Relaxed structures: I4/mmm In(101) on P21/c MoO2(100)

6 cells of In(101) on 2 of MoO2(100), with [10-1] along [001]; the film is strained by −1.9% and −2.2% in the plane and +3.5% along its normal. The learned potential PET-MAD placed the film on the substrate, for up to three pairs of terminations. DFT then relaxed up to 6 Å on each side of the interface, with the rest of the substrate held and the rest of the film rigid, and the same atoms of each slab alone.

The interface (In30Mo24O48), relaxed in r2SCAN+rVV10:
102
Lattice="0 5.6361 0 -9.7303 0 0 0 0 40.32" pbc="T T F"
O -8.62 2.232 6.798
O -3.755 2.232 6.798
O -8.404 5.053 6.799
O -3.539 5.053 6.799
Mo -9.567 0.651 7.544
Mo -4.702 0.651 7.544
Mo -7.455 3.469 7.543
Mo -2.59 3.469 7.543
O -6.206 1.947 8.009
O -1.341 1.947 8.009
O -5.956 4.765 8.007
O -1.091 4.765 8.007
O -8.655 1.069 9.159
O -3.79 1.069 9.159
O -8.372 3.888 9.155
O -3.507 3.888 9.155
Mo -7.222 2.322 9.718
Mo -2.357 2.322 9.718
Mo -4.939 5.139 9.715
Mo -0.074 5.139 9.715
O -6.324 0.657 10.475
O -1.459 0.657 10.475
O -5.836 3.472 10.473
O -0.971 3.472 10.473
O -8.256 2.28 11.505
O -3.39 2.28 11.505
O -8.771 5.097 11.506
O -3.906 5.097 11.506
Mo -7.336 0.596 12.299
Mo -2.471 0.596 12.299
Mo -9.692 3.414 12.299
Mo -4.827 3.414 12.299
O -5.931 1.85 12.864
O -1.065 1.85 12.864
O -6.232 4.668 12.864
O -1.367 4.668 12.864
O -8.363 1.037 13.936
O -3.498 1.037 13.936
O -8.665 3.855 13.936
O -3.8 3.855 13.936
Mo -4.903 2.291 14.501
Mo -0.038 2.291 14.501
Mo -7.26 5.109 14.501
Mo -2.395 5.109 14.501
O -5.827 0.609 15.274
O -0.961 0.608 15.275
O -6.337 3.426 15.275
O -1.47 3.427 15.274
O -8.761 2.245 16.313
O -3.894 2.242 16.309
O -8.268 5.062 16.313
O -3.403 5.06 16.309
Mo -9.68 0.583 17.078
Mo -4.813 0.58 17.075
Mo -7.349 3.401 17.078
Mo -2.485 3.398 17.075
O -6.209 1.852 17.658
O -1.344 1.853 17.654
O -5.955 4.671 17.654
O -1.089 4.67 17.658
O -8.597 0.98 18.714
O -3.729 0.976 18.705
O -8.431 3.798 18.714
O -3.569 3.794 18.705
Mo -7.237 2.297 19.247
Mo -2.374 2.298 19.248
Mo -4.924 5.116 19.248
Mo -0.061 5.115 19.248
O -6.134 0.754 20.115
O -1.274 0.751 20.12
O -6.025 3.569 20.12
O -1.164 3.572 20.115
In -9.437 2.433 21.5
In -4.559 2.41 21.469
In -2.741 5.226 21.467
In -7.593 5.25 21.497
In -6.632 1.592 23.635
In -0.676 4.412 23.634
In -1.955 1.591 23.684
In -5.354 4.406 23.685
In -9.153 1.182 25.21
In -7.886 3.999 25.208
In -4.37 1.167 25.504
In -2.938 3.985 25.504
In -9.333 0.624 28.073
In -6.09 0.624 28.073
In -2.846 0.624 28.073
In -7.712 3.442 28.073
In -4.468 3.442 28.073
In -1.225 3.442 28.073
In -9.333 2.487 30.819
In -6.09 2.487 30.819
In -2.846 2.487 30.819
In -7.711 5.305 30.819
In -4.468 5.305 30.819
In -1.224 5.305 30.819
In -7.712 1.523 33.585
In -4.468 1.523 33.585
In -1.225 1.523 33.585
In -9.333 4.341 33.585
In -6.09 4.341 33.585
In -2.846 4.341 33.585

The strained slab of I4/mmm In(101) alone (In30), relaxed in r2SCAN+rVV10:
30
Lattice="0 5.6361 0 -9.7303 0 0 0 0 25.6" pbc="T T F"
In -9.355 1.948 7.103
In -6.112 1.949 7.102
In -2.869 1.948 7.105
In -7.733 4.766 7.103
In -4.489 4.766 7.104
In -1.246 4.765 7.105
In -7.766 0.897 9.973
In -4.523 0.896 9.976
In -1.279 0.897 9.977
In -9.388 3.716 9.976
In -6.145 3.714 9.976
In -2.901 3.715 9.976
In -9.373 0.057 12.791
In -6.13 0.057 12.791
In -2.887 0.057 12.791
In -7.752 2.875 12.791
In -4.508 2.875 12.791
In -1.265 2.875 12.791
In -9.373 1.919 15.536
In -6.13 1.919 15.536
In -2.886 1.919 15.536
In -7.752 4.737 15.536
In -4.508 4.737 15.536
In -1.265 4.737 15.536
In -7.752 0.956 18.303
In -4.508 0.956 18.303
In -1.265 0.956 18.303
In -9.374 3.774 18.303
In -6.13 3.774 18.303
In -2.887 3.774 18.303
